Relaxed structures: Amm2 BaTiO3(100) on F-43m AlSb(100)

5 cells of BaTiO3(100) on 4 of AlSb(100), with [031] along [01-1]; the film is strained by −2.7% and −3.0% in the plane and +4.6% along its normal. The learned potential PET-MAD placed the film on the substrate, for up to three pairs of terminations. DFT then relaxed up to 6 Å on each side of the interface, with the rest of the substrate held and the rest of the film rigid, and the same atoms of each slab alone.

The interface (32 Al, 25 Ba, 75 O, 32 Sb and 25 Ti atoms), relaxed in r2SCAN+rVV10:
189
Lattice="0 8.7189 0 -8.7189 0 0 0 0 56" pbc="T T F"
Sb -6.259 0.012 6.541
Sb -2.444 0.012 6.535
Sb -6.804 4.372 6.535
Sb -1.899 4.371 6.541
Al -8.712 0.039 7.274
Al -4.352 4.399 7.274
Al -6.523 2.194 8.121
Al -2.176 2.189 8.122
Al -6.535 6.549 8.122
Al -2.163 6.553 8.121
Sb -8.709 2.143 9.713
Sb -4.35 2.217 9.719
Sb -4.349 6.503 9.713
Sb -8.709 6.577 9.719
Al -4.359 0 11.251
Al 0 0 11.251
Al -4.359 4.359 11.251
Al 0 4.359 11.251
Sb -6.539 0 12.793
Sb -2.18 0 12.793
Sb -6.539 4.359 12.793
Sb -2.18 4.359 12.793
Al -6.539 2.18 14.334
Al -2.18 2.18 14.334
Al -6.539 6.539 14.334
Al -2.18 6.539 14.334
Sb -4.359 2.18 15.875
Sb 0 2.18 15.875
Sb -4.359 6.539 15.875
Sb 0 6.539 15.875
Al -4.359 0 17.416
Al 0 0 17.416
Al -4.359 4.359 17.416
Al 0 4.359 17.416
Sb -6.539 0 18.958
Sb -2.18 0 18.958
Sb -6.539 4.359 18.958
Sb -2.18 4.359 18.958
Al -6.539 2.18 20.499
Al -2.18 2.18 20.499
Al -6.539 6.539 20.499
Al -2.18 6.539 20.499
Sb -4.359 2.18 22.04
Sb 0 2.18 22.04
Sb -4.359 6.539 22.04
Sb 0 6.539 22.04
Al -4.359 0 23.582
Al 0 0 23.582
Al -4.359 4.359 23.582
Al 0 4.359 23.582
Sb -6.521 0.021 25.14
Sb -6.551 4.333 25.099
Sb -2.167 4.377 25.099
Sb -2.196 8.692 25.14
Al -2.276 2.203 26.621
Al -6.438 6.508 26.618
Al -6.646 2.205 26.712
Al -2.062 6.504 26.708
Sb -0.175 1.895 28.224
Sb -4.453 2.472 28.237
Sb -4.257 6.23 28.227
Sb -8.535 6.821 28.223
Al -8.707 4.357 29.08
Al -4.344 8.707 29.146
Ti -4.349 4.363 30.7
O -8.687 4.352 30.834
O -4.33 8.704 30.897
O -2.597 3.451 30.993
O -6.055 5.235 30.992
O -1.75 0.812 31.134
Ti -0.988 2.455 31.122
Ti -7.699 6.25 31.132
O -6.915 7.877 31.129
O -5.241 2.644 31.219
O -3.42 6.049 31.209
Ti -6.172 1.025 31.308
O -7.818 1.73 31.266
O -0.844 6.965 31.275
Ti -2.496 7.68 31.31
Ba -3.49 1.769 33.087
O -0.871 2.61 33.113
Ba -6.953 3.557 33.067
Ba -1.718 5.138 33.068
O -7.792 6.086 33.11
Ba -5.179 6.929 33.087
O -6.038 0.839 33.168
O -2.631 7.855 33.166
Ba -8.693 8.711 33.174
O -4.332 4.35 33.287
Ti -0.851 2.605 35.133
Ti -4.338 4.348 35.097
Ti -7.822 6.09 35.138
Ti -6.07 0.867 35.191
O -1.716 0.86 35.189
O -7.822 1.737 35.178
O -5.216 2.592 35.212
O -2.576 3.463 35.206
O -8.692 4.35 35.171
O -6.087 5.233 35.205
O -3.45 6.108 35.214
O -0.843 6.96 35.176
O -6.95 7.839 35.19
Ti -2.601 7.826 35.192
O -4.334 8.708 35.202
Ba -3.472 1.728 37.168
Ba -6.96 3.471 37.168
Ba -1.728 5.215 37.168
Ba -5.216 6.959 37.168
Ba -8.704 8.703 37.168
O -6.063 0.867 37.333
O -0.832 2.611 37.333
O -4.319 4.355 37.333
O -7.807 6.098 37.333
O -2.575 7.842 37.333
Ti -6.12 0.835 39.167
Ti -0.888 2.578 39.167
Ti -4.376 4.322 39.167
Ti -7.863 6.066 39.167
Ti -2.632 7.81 39.167
O -4.292 0.013 39.342
O -1.69 0.891 39.344
O -7.78 1.757 39.342
O -5.177 2.635 39.344
O -2.548 3.501 39.342
O -8.665 4.378 39.344
O -6.036 5.244 39.342
O -3.433 6.122 39.344
O -0.804 6.988 39.342
O -6.921 7.866 39.344
Ba -3.472 1.728 41.322
Ba -6.96 3.471 41.322
Ba -1.728 5.215 41.322
Ba -5.216 6.959 41.322
Ba -8.704 8.703 41.322
O -6.063 0.867 41.487
O -0.832 2.611 41.487
O -4.319 4.355 41.487
O -7.807 6.098 41.487
O -2.575 7.842 41.487
Ti -6.12 0.835 43.321
Ti -0.888 2.578 43.321
Ti -4.376 4.322 43.321
Ti -7.863 6.066 43.321
Ti -2.632 7.81 43.321
O -4.292 0.013 43.496
O -1.69 0.891 43.498
O -7.78 1.757 43.496
O -5.177 2.635 43.498
O -2.548 3.501 43.496
O -8.665 4.378 43.498
O -6.036 5.244 43.496
O -3.433 6.122 43.498
O -0.804 6.988 43.496
O -6.921 7.866 43.498
O -6.058 0.872 45.531
Ba -3.454 1.736 45.468
O -0.827 2.616 45.531
Ba -6.941 3.48 45.468
O -4.314 4.359 45.531
Ba -1.71 5.223 45.468
O -7.802 6.103 45.531
Ba -5.198 6.967 45.468
O -2.57 7.847 45.531
Ba -8.685 8.711 45.468
Ti -6.066 0.871 47.52
Ti -0.835 2.614 47.52
Ti -4.322 4.358 47.52
Ti -7.81 6.102 47.52
Ti -2.579 7.846 47.52
O -1.699 0.869 47.553
O -7.803 1.742 47.554
O -5.187 2.612 47.553
O -2.571 3.486 47.554
O -8.674 4.356 47.553
O -6.059 5.229 47.554
O -3.443 6.1 47.553
O -0.828 6.973 47.554
O -6.931 7.844 47.553
O -4.315 8.717 47.554
O -6.058 0.869 49.512
Ba -3.45 1.737 49.476
O -0.827 2.613 49.512
Ba -6.937 3.481 49.476
O -4.314 4.357 49.512
Ba -1.706 5.224 49.476
O -7.802 6.101 49.512
Ba -5.193 6.968 49.476
O -2.57 7.844 49.512
Ba -8.681 8.712 49.476

The strained slab of Amm2 BaTiO3(100) alone (25 Ba, 75 O and 25 Ti atoms), relaxed in r2SCAN+rVV10:
125
Lattice="0 8.7189 0 -8.7189 0 0 0 0 32" pbc="T T F"
O -1.644 0.885 6.817
O -7.742 1.742 6.817
O -5.132 2.629 6.817
O -2.511 3.485 6.817
O -8.62 4.373 6.817
O -5.999 5.229 6.817
O -3.388 6.117 6.817
O -0.767 6.973 6.817
O -6.876 7.861 6.817
O -4.255 8.717 6.817
Ti -6.137 0.834 6.93
Ti -0.906 2.577 6.93
Ti -4.393 4.321 6.93
Ti -7.881 6.065 6.93
Ti -2.65 7.809 6.93
O -6.064 0.857 8.845
Ba -3.464 1.724 8.764
O -0.833 2.601 8.844
Ba -6.951 3.468 8.764
O -4.321 4.345 8.844
Ba -1.72 5.212 8.764
O -7.808 6.088 8.844
Ba -5.207 6.956 8.764
O -2.577 7.832 8.844
Ba -8.695 8.699 8.764
Ti -6.082 0.852 10.844
Ti -0.85 2.596 10.844
Ti -4.338 4.34 10.844
Ti -7.826 6.084 10.844
Ti -2.594 7.827 10.844
O -1.706 0.857 10.881
O -7.809 1.728 10.881
O -5.194 2.6 10.881
O -2.577 3.472 10.881
O -8.681 4.344 10.881
O -6.065 5.215 10.881
O -3.45 6.088 10.881
O -0.834 6.959 10.881
O -6.937 7.832 10.881
O -4.321 8.703 10.881
Ba -3.467 1.721 12.842
Ba -6.955 3.465 12.842
Ba -1.723 5.209 12.842
Ba -5.211 6.953 12.842
Ba -8.698 8.696 12.842
O -6.058 0.861 13.007
O -0.827 2.604 13.007
O -4.314 4.348 13.007
O -7.802 6.092 13.007
O -2.571 7.836 13.007
Ti -6.115 0.828 14.841
Ti -0.883 2.572 14.841
Ti -4.371 4.316 14.841
Ti -7.858 6.059 14.841
Ti -2.627 7.803 14.841
O -4.287 0.006 15.016
O -1.685 0.884 15.018
O -7.775 1.75 15.016
O -5.172 2.628 15.018
O -2.543 3.494 15.016
O -8.66 4.372 15.018
O -6.031 5.238 15.016
O -3.429 6.116 15.018
O -0.799 6.982 15.016
O -6.916 7.859 15.018
Ba -3.467 1.721 16.996
Ba -6.955 3.465 16.996
Ba -1.723 5.209 16.996
Ba -5.211 6.953 16.996
Ba -8.698 8.696 16.996
O -6.058 0.861 17.161
O -0.827 2.604 17.161
O -4.314 4.348 17.161
O -7.802 6.092 17.161
O -2.571 7.836 17.161
Ti -6.115 0.828 18.995
Ti -0.883 2.572 18.995
Ti -4.371 4.316 18.995
Ti -7.858 6.059 18.995
Ti -2.627 7.803 18.995
O -4.287 0.006 19.17
O -1.685 0.884 19.172
O -7.775 1.75 19.17
O -5.172 2.628 19.172
O -2.543 3.494 19.17
O -8.66 4.372 19.172
O -6.031 5.238 19.17
O -3.429 6.116 19.172
O -0.799 6.982 19.17
O -6.916 7.859 19.172
Ba -3.449 1.729 21.142
Ba -6.936 3.473 21.142
Ba -1.705 5.217 21.142
Ba -5.193 6.961 21.142
Ba -8.68 8.705 21.142
O -6.053 0.865 21.205
O -0.822 2.609 21.205
O -4.309 4.353 21.205
O -7.797 6.097 21.205
O -2.565 7.84 21.205
Ti -6.061 0.864 23.195
O -1.694 0.862 23.227
O -7.798 1.735 23.228
O -5.182 2.606 23.227
Ti -0.83 2.608 23.195
O -2.566 3.479 23.228
O -8.669 4.35 23.227
Ti -4.317 4.352 23.195
O -6.054 5.223 23.228
Ti -7.805 6.096 23.195
O -3.438 6.094 23.227
O -0.823 6.967 23.228
O -6.926 7.837 23.227
Ti -2.574 7.839 23.195
O -4.31 8.71 23.228
O -6.053 0.863 25.186
Ba -3.445 1.73 25.15
O -0.822 2.607 25.186
Ba -6.932 3.474 25.15
O -4.309 4.35 25.186
Ba -1.701 5.218 25.15
O -7.797 6.094 25.186
Ba -5.188 6.962 25.15
O -2.565 7.838 25.186
Ba -8.676 8.706 25.15

The interface (32 Al, 25 Ba, 75 O, 32 Sb and 25 Ti atoms), relaxed in r2SCAN+rVV10:
189
Lattice="0 8.7189 0 -8.7189 0 0 0 0 60.48" pbc="T T F"
Sb -2.275 0.003 6.831
Sb -6.635 4.363 6.831
Al -2.163 1.557 8.84
Al -6.527 2.814 8.845
Al -6.522 5.917 8.84
Al -2.167 7.173 8.845
Sb -8.706 2.181 10.241
Sb -4.342 2.196 10.235
Sb -4.346 6.54 10.241
Sb -8.702 6.556 10.235
Al -8.699 0.006 11.797
Al -4.381 0.01 11.786
Al -4.339 4.366 11.797
Al -0.022 4.369 11.786
Sb -6.539 0 13.326
Sb -2.18 0 13.326
Sb -6.539 4.359 13.326
Sb -2.18 4.359 13.326
Al -6.539 2.18 14.867
Al -2.18 2.18 14.867
Al -6.539 6.539 14.867
Al -2.18 6.539 14.867
Sb -4.359 2.18 16.408
Sb 0 2.18 16.408
Sb -4.359 6.539 16.408
Sb 0 6.539 16.408
Al -4.359 0 17.949
Al 0 0 17.949
Al -4.359 4.359 17.949
Al 0 4.359 17.949
Sb -6.539 0 19.491
Sb -2.18 0 19.491
Sb -6.539 4.359 19.491
Sb -2.18 4.359 19.491
Al -6.539 2.18 21.032
Al -2.18 2.18 21.032
Al -6.539 6.539 21.032
Al -2.18 6.539 21.032
Sb -4.359 2.18 22.573
Sb 0 2.18 22.573
Sb -4.359 6.539 22.573
Sb 0 6.539 22.573
Al -4.359 0 24.115
Al 0 0 24.115
Al -4.359 4.359 24.115
Al 0 4.359 24.115
Sb -6.539 0 25.656
Sb -2.18 0 25.656
Sb -6.539 4.359 25.656
Sb -2.18 4.359 25.656
Al -6.512 2.2 27.215
Al -2.212 2.159 27.217
Al -6.506 6.522 27.186
Al -2.219 6.556 27.181
Sb -0.007 6.534 28.648
Sb -0.002 2.181 28.726
Sb -4.364 2.174 28.831
Sb -4.36 6.534 28.778
Al -0.666 4.388 30.007
Al -8.078 8.684 29.999
Al -3.525 4.377 30.087
Al -5.201 8.687 30.086
Sb -1.983 4.594 32.181
Sb -6.757 8.442 32.162
Ba -0.062 2.17 34.968
Ba -7.021 5.71 35.018
Ba -1.824 7.349 35.022
Ba -5.281 0.447 35.137
Ba -3.562 3.892 35.129
O -2.652 1.259 35.2
O -6.186 3.081 35.2
O -0.864 4.786 35.23
O -4.419 6.526 35.214
O -7.974 8.271 35.226
Ti -2.66 1.286 37.036
Ti -6.188 3.054 37.036
Ti -0.917 4.782 37.047
Ti -4.424 6.528 37.044
Ti -7.931 8.276 37.045
O -7.037 1.303 37.144
O -4.418 2.169 37.143
O -1.8 3.035 37.143
O -2.671 5.65 37.143
O -6.167 7.405 37.142
O -0.936 0.427 37.189
O -7.902 3.91 37.19
O -5.296 4.79 37.168
O -0.059 6.529 37.176
O -3.542 8.266 37.167
Ba -5.299 0.425 39.196
Ba -0.068 2.165 39.201
Ba -3.556 3.904 39.196
Ba -7.041 5.656 39.201
Ba -1.814 7.393 39.201
O -2.671 1.303 39.297
O -6.154 3.042 39.297
O -0.928 4.786 39.298
O -4.413 6.532 39.294
O -7.897 8.279 39.299
Ti -2.715 1.274 41.159
Ti -6.203 3.018 41.159
Ti -0.972 4.761 41.159
Ti -4.459 6.505 41.159
Ti -7.947 8.249 41.159
O -0.888 0.452 41.334
O -7.005 1.33 41.337
O -4.375 2.196 41.334
O -1.773 3.074 41.337
O -7.863 3.94 41.334
O -5.261 4.818 41.337
O -2.632 5.684 41.334
O -0.029 6.561 41.337
O -6.119 7.427 41.334
O -3.517 8.305 41.337
Ba -5.299 0.423 43.314
Ba -0.068 2.167 43.314
Ba -3.555 3.911 43.314
Ba -7.043 5.655 43.314
Ba -1.812 7.398 43.314
O -2.659 1.306 43.479
O -6.146 3.05 43.479
O -0.915 4.794 43.479
O -4.403 6.538 43.479
O -7.89 8.281 43.479
Ti -2.715 1.274 45.313
Ti -6.203 3.018 45.313
Ti -0.972 4.761 45.313
Ti -4.459 6.505 45.313
Ti -7.947 8.249 45.313
O -0.888 0.452 45.488
O -7.005 1.33 45.49
O -4.375 2.196 45.488
O -1.773 3.074 45.49
O -7.863 3.94 45.488
O -5.261 4.818 45.49
O -2.632 5.684 45.488
O -0.029 6.561 45.49
O -6.119 7.427 45.488
O -3.517 8.305 45.49
Ba -5.299 0.423 47.468
Ba -0.068 2.167 47.468
Ba -3.555 3.911 47.468
Ba -7.043 5.655 47.468
Ba -1.812 7.398 47.468
O -2.659 1.306 47.633
O -6.146 3.05 47.633
O -0.915 4.794 47.633
O -4.403 6.538 47.633
O -7.89 8.281 47.633
Ti -2.705 1.29 49.514
Ti -6.192 3.034 49.514
Ti -0.961 4.777 49.514
Ti -4.448 6.521 49.514
Ti -7.936 8.265 49.514
O -0.896 0.442 49.602
O -7 1.312 49.604
O -4.384 2.185 49.602
O -1.769 3.056 49.604
O -7.871 3.929 49.602
O -5.256 4.8 49.604
O -2.64 5.673 49.602
O -0.025 6.543 49.604
O -6.127 7.417 49.602
O -3.512 8.287 49.604
Ba -5.289 0.425 51.68
O -2.653 1.308 51.665
Ba -0.058 2.169 51.68
O -6.14 3.051 51.665
Ba -3.545 3.913 51.68
O -0.909 4.795 51.665
Ba -7.033 5.657 51.68
O -4.396 6.539 51.665
Ba -1.802 7.401 51.68
O -7.884 8.283 51.665
Ti -2.713 1.287 53.531
Ti -6.2 3.03 53.531
Ti -0.969 4.774 53.531
Ti -4.457 6.518 53.531
Ti -7.944 8.262 53.531
O -0.848 0.449 53.685
O -6.955 1.329 53.687
O -4.335 2.192 53.685
O -1.724 3.073 53.687
O -7.823 3.936 53.685
O -5.211 4.817 53.687
O -2.591 5.68 53.685
O -8.699 6.561 53.687
O -6.079 7.424 53.685
O -3.467 8.305 53.687

The strained slab of Amm2 BaTiO3(100) alone (25 Ba, 75 O and 25 Ti atoms), relaxed in r2SCAN+rVV10:
125
Lattice="0 8.7189 0 -8.7189 0 0 0 0 32" pbc="T T F"
Ba -5.296 0.421 6.729
O -2.678 1.293 6.745
Ba -0.064 2.165 6.729
O -6.166 3.037 6.745
Ba -3.552 3.909 6.729
O -0.934 4.781 6.745
Ba -7.04 5.652 6.729
O -4.422 6.524 6.745
Ba -1.808 7.396 6.729
O -7.909 8.268 6.745
Ti -2.68 1.292 8.617
Ti -6.168 3.036 8.617
Ti -0.937 4.78 8.617
Ti -4.424 6.524 8.617
Ti -7.912 8.268 8.617
O -0.935 0.421 8.707
O -7.039 1.294 8.709
O -4.423 2.165 8.707
O -1.808 3.037 8.709
O -7.91 3.909 8.707
O -5.295 4.781 8.709
O -2.679 5.652 8.707
O -0.064 6.525 8.709
O -6.166 7.396 8.707
O -3.551 8.269 8.709
Ba -5.302 0.417 10.763
O -2.672 1.296 10.828
Ba -0.07 2.16 10.763
O -6.159 3.04 10.828
Ba -3.558 3.904 10.763
O -0.928 4.784 10.828
Ba -7.046 5.648 10.763
O -4.415 6.528 10.828
Ba -1.814 7.392 10.763
O -7.903 8.271 10.828
Ti -2.719 1.269 12.703
Ti -6.206 3.013 12.703
Ti -0.975 4.757 12.703
Ti -4.462 6.501 12.703
Ti -7.95 8.244 12.703
O -0.891 0.448 12.879
O -7.008 1.325 12.881
O -4.379 2.191 12.879
O -1.776 3.069 12.881
O -7.866 3.935 12.879
O -5.264 4.813 12.881
O -2.635 5.679 12.879
O -0.033 6.557 12.881
O -6.122 7.423 12.879
O -3.52 8.301 12.881
Ba -5.302 0.419 14.858
Ba -0.071 2.162 14.858
Ba -3.559 3.906 14.858
Ba -7.046 5.65 14.858
Ba -1.815 7.394 14.858
O -2.662 1.302 15.023
O -6.149 3.045 15.023
O -0.918 4.789 15.023
O -4.406 6.533 15.023
O -7.893 8.277 15.023
Ti -2.719 1.269 16.857
Ti -6.206 3.013 16.857
Ti -0.975 4.757 16.857
Ti -4.462 6.501 16.857
Ti -7.95 8.244 16.857
O -0.891 0.448 17.032
O -7.008 1.325 17.035
O -4.379 2.191 17.032
O -1.776 3.069 17.035
O -7.866 3.935 17.032
O -5.264 4.813 17.035
O -2.635 5.679 17.032
O -0.033 6.557 17.035
O -6.122 7.423 17.032
O -3.52 8.301 17.035
Ba -5.302 0.419 19.012
Ba -0.071 2.162 19.012
Ba -3.559 3.906 19.012
Ba -7.046 5.65 19.012
Ba -1.815 7.394 19.012
O -2.662 1.302 19.177
O -6.149 3.045 19.177
O -0.918 4.789 19.177
O -4.406 6.533 19.177
O -7.893 8.277 19.177
O -0.899 0.437 21.146
O -7.003 1.307 21.148
Ti -2.708 1.285 21.058
O -4.387 2.181 21.146
Ti -6.195 3.029 21.058
O -1.772 3.051 21.148
O -7.874 3.925 21.146
O -5.259 4.795 21.148
Ti -0.964 4.773 21.058
O -2.643 5.668 21.146
Ti -4.452 6.516 21.058
O -0.028 6.539 21.148
O -6.131 7.412 21.146
Ti -7.939 8.26 21.058
O -3.516 8.283 21.148
Ba -5.292 0.421 23.224
O -2.656 1.303 23.209
Ba -0.061 2.164 23.224
O -6.143 3.047 23.209
Ba -3.549 3.908 23.224
O -0.912 4.791 23.209
Ba -7.036 5.652 23.224
O -4.399 6.534 23.209
Ba -1.805 7.396 23.224
O -7.887 8.278 23.209
Ti -2.716 1.282 25.075
Ti -6.203 3.026 25.075
Ti -0.972 4.769 25.075
Ti -4.46 6.513 25.075
Ti -7.947 8.257 25.075
O -0.851 0.444 25.23
O -6.958 1.325 25.232
O -4.338 2.188 25.23
O -1.727 3.068 25.232
O -7.826 3.932 25.23
O -5.214 4.812 25.232
O -2.594 5.675 25.23
O -8.702 6.556 25.232
O -6.082 7.419 25.23
O -3.47 8.3 25.232

The interface (32 Al, 25 Ba, 75 O, 32 Sb and 25 Ti atoms), relaxed in r2SCAN+rVV10:
189
Lattice="0 8.7189 0 -8.7189 0 0 0 0 60.48" pbc="T T F"
Sb -2.275 0.003 7.064
Sb -6.635 4.363 7.064
Al -2.163 1.557 9.072
Al -6.527 2.814 9.078
Al -6.522 5.917 9.072
Al -2.167 7.173 9.078
Sb -8.706 2.181 10.474
Sb -4.342 2.196 10.467
Sb -4.346 6.54 10.474
Sb -8.702 6.556 10.467
Al -8.699 0.006 12.03
Al -4.381 0.01 12.019
Al -4.339 4.366 12.03
Al -0.022 4.369 12.019
Sb -6.539 0 13.558
Sb -2.18 0 13.558
Sb -6.539 4.359 13.558
Sb -2.18 4.359 13.558
Al -6.539 2.18 15.1
Al -2.18 2.18 15.1
Al -6.539 6.539 15.1
Al -2.18 6.539 15.1
Sb -4.359 2.18 16.641
Sb 0 2.18 16.641
Sb -4.359 6.539 16.641
Sb 0 6.539 16.641
Al -4.359 0 18.182
Al 0 0 18.182
Al -4.359 4.359 18.182
Al 0 4.359 18.182
Sb -6.539 0 19.724
Sb -2.18 0 19.724
Sb -6.539 4.359 19.724
Sb -2.18 4.359 19.724
Al -6.539 2.18 21.265
Al -2.18 2.18 21.265
Al -6.539 6.539 21.265
Al -2.18 6.539 21.265
Sb -4.359 2.18 22.806
Sb 0 2.18 22.806
Sb -4.359 6.539 22.806
Sb 0 6.539 22.806
Al -4.359 0 24.348
Al 0 0 24.348
Al -4.359 4.359 24.348
Al 0 4.359 24.348
Sb -6.539 0 25.889
Sb -2.18 0 25.889
Sb -6.539 4.359 25.889
Sb -2.18 4.359 25.889
Al -6.524 2.197 27.442
Al -2.189 2.162 27.441
Al -6.516 6.519 27.434
Al -2.201 6.561 27.435
Sb -8.717 6.531 28.945
Sb -8.716 2.163 28.981
Sb -4.354 2.191 29.026
Sb -4.359 6.547 29.03
Al -0.63 4.355 30.325
Al -8.067 8.695 30.337
Al -5.104 0.021 30.372
Al -3.601 4.363 30.376
Sb -2.054 4.678 32.447
Sb -6.623 8.442 32.462
Ti -7.079 1.347 34.91
Ti -1.886 3.044 34.895
O -2.573 1.369 34.959
O -8.664 2.222 34.956
O -6.062 3.11 34.998
O -6.928 5.719 35.032
O -4.307 6.573 35.016
O -1.685 7.463 35.03
O -5.143 0.454 35.072
O -3.462 3.951 35.091
Ti -5.341 4.817 35.143
O -0.819 4.879 35.086
Ti -0.092 6.556 35.137
Ti -3.572 8.26 35.133
O -7.809 8.357 35.108
Ba -0.884 0.496 36.938
Ba -4.385 2.201 36.949
Ba -7.893 3.927 36.948
Ba -2.635 5.671 36.981
Ba -6.134 7.464 36.98
O -6.972 1.362 37.102
O -1.745 3.076 37.099
O -5.262 4.832 37.054
O -0.008 6.58 37.074
O -3.473 8.304 37.056
Ti -7.014 1.333 38.973
Ti -1.773 3.068 38.97
Ti -5.268 4.81 39.048
Ti -0.034 6.563 39.034
Ti -3.517 8.31 39.041
O -5.223 0.469 39.086
O -2.625 1.338 39.089
O -0.004 2.218 39.093
O -6.103 3.104 39.095
O -3.502 3.966 39.083
O -0.875 4.842 39.089
O -6.979 5.706 39.091
O -4.362 6.58 39.087
O -1.744 7.448 39.093
O -7.851 8.322 39.087
Ba -0.897 0.464 41.053
Ba -4.384 2.208 41.053
Ba -7.872 3.951 41.053
Ba -2.641 5.695 41.053
Ba -6.128 7.439 41.053
O -6.975 1.347 41.218
O -1.744 3.091 41.218
O -5.232 4.834 41.218
O 0 6.578 41.218
O -3.488 8.322 41.218
Ti -7.032 1.315 43.052
Ti -1.8 3.058 43.052
Ti -5.288 4.802 43.052
Ti -0.057 6.546 43.052
Ti -3.544 8.29 43.052
O -5.204 0.493 43.227
O -2.602 1.371 43.23
O -8.692 2.237 43.227
O -6.09 3.115 43.23
O -3.461 3.981 43.227
O -0.858 4.858 43.23
O -6.948 5.724 43.227
O -4.346 6.602 43.23
O -1.717 7.468 43.227
O -7.833 8.346 43.23
Ba -0.897 0.464 45.207
Ba -4.384 2.208 45.207
Ba -7.872 3.951 45.207
Ba -2.641 5.695 45.207
Ba -6.128 7.439 45.207
O -6.975 1.347 45.372
O -1.744 3.091 45.372
O -5.232 4.834 45.372
O 0 6.578 45.372
O -3.488 8.322 45.372
Ti -7.032 1.315 47.206
Ti -1.8 3.058 47.206
Ti -5.288 4.802 47.206
Ti -0.057 6.546 47.206
Ti -3.544 8.29 47.206
O -5.204 0.493 47.381
O -2.602 1.371 47.384
O -8.692 2.237 47.381
O -6.09 3.115 47.384
O -3.461 3.981 47.381
O -0.858 4.858 47.384
O -6.948 5.724 47.381
O -4.346 6.602 47.384
O -1.717 7.468 47.381
O -7.833 8.346 47.384
Ba -0.879 0.472 49.354
O -6.97 1.352 49.416
Ba -4.366 2.216 49.354
O -1.739 3.095 49.416
Ba -7.854 3.96 49.354
O -5.226 4.839 49.416
Ba -2.622 5.703 49.354
O -8.714 6.583 49.416
Ba -6.11 7.447 49.354
O -3.483 8.327 49.416
O -5.227 0.478 51.439
O -2.612 1.349 51.439
Ti -6.979 1.351 51.406
O -8.715 2.222 51.439
O -6.099 3.092 51.439
Ti -1.747 3.094 51.406
O -3.483 3.966 51.439
Ti -5.235 4.838 51.406
O -0.868 4.836 51.439
O -6.971 5.709 51.439
O -4.355 6.58 51.439
Ti -0.004 6.582 51.406
O -1.74 7.453 51.439
O -7.843 8.324 51.439
Ti -3.491 8.326 51.406
Ba -0.874 0.473 53.362
O -6.97 1.349 53.398
Ba -4.362 2.217 53.362
O -1.739 3.093 53.398
Ba -7.849 3.961 53.362
O -5.226 4.837 53.398
Ba -2.618 5.704 53.362
O -8.714 6.58 53.398
Ba -6.106 7.448 53.362
O -3.483 8.324 53.398
